Relaxed point defects in Y2WO6 (P42/mnm)

Each is one defect in a periodic cell, named by the atoms that it adds and removes. Nearby atoms may have rearranged, and its site needn't be the most stable one. Unless it was free, the lattice is the bulk crystal's, which may come from another functional.

One interstitial He atom (HeO48W8Y16), relaxed in r2SCAN with the lattice free:
73
Lattice="9.8479 0 0 0 9.849 0 -14.7718 -14.7736 9.8727" pbc="T T T"
O 1.393 1.299 0.228
O 8.47 3.583 0.19
O 6.302 6.266 0.19
O 3.531 8.55 0.228
O 5.986 -0.879 1.326
O -1.062 0.879 1.326
O 1.07 4.06 1.314
O 3.854 5.79 1.314
O 0.596 -1.057 1.472
O 4.328 1.057 1.472
O 5.63 3.967 1.485
O -0.706 5.882 1.485
Y -2.186 -2.34 1.62
Y 7.11 2.34 1.62
Y 2.72 2.593 1.622
Y 2.204 7.256 1.622
He 2.462 0 2.45
Y 4.801 -4.648 3.269
Y -4.794 -0.258 3.268
Y -0.13 0.258 3.268
Y 0.123 4.648 3.269
O -3.42 -3.168 3.405
O 3.52 -1.868 3.418
O 1.404 1.868 3.418
O -1.504 3.168 3.405
O 1.582 -3.524 3.563
O -1.596 -1.392 3.576
O -3.328 1.392 3.576
O 3.342 3.524 3.563
O -3.803 -6.008 4.7
O -1.121 -3.841 4.7
O 1.164 -1.069 4.662
O -6.088 1.069 4.662
W -2.452 -2.475 4.915
W 2.466 -2.47 4.909
W -2.472 2.475 4.915
W 2.458 2.47 4.909
O -3.798 -1.095 5.129
O -1.126 1.095 5.129
O 1.145 -5.98 5.161
O -6.069 -3.869 5.161
O -8.255 -8.44 6.253
O -1.6 -6.328 6.267
O -3.324 -3.521 6.267
O -6.517 -1.409 6.253
O -3.448 -8.088 6.421
O -6.393 -6.698 6.411
O -8.379 -3.151 6.411
O -1.476 -1.761 6.421
Y -5.029 -9.619 6.553
Y -4.823 -5.159 6.567
Y -0.101 -4.69 6.567
Y -9.743 -0.23 6.553
Y -7.151 -12.209 8.195
Y -7.621 -7.489 8.195
Y -12.079 -7.281 8.21
Y -2.692 -2.569 8.21
O -4.223 -10.835 8.342
O -10.549 -8.863 8.342
O -9.159 -5.917 8.352
O -5.613 -3.932 8.352
O -8.788 -10.709 8.495
O -5.983 -8.989 8.495
O -3.87 -5.793 8.509
O -10.902 -4.057 8.509
O -8.442 -13.456 9.602
O -11.214 -11.186 9.633
O -13.406 -8.512 9.633
O -6.329 -6.242 9.602
W -4.937 -9.859 9.847
W -9.835 -9.839 9.847
W -9.84 -4.92 9.853
W -4.932 -4.929 9.853
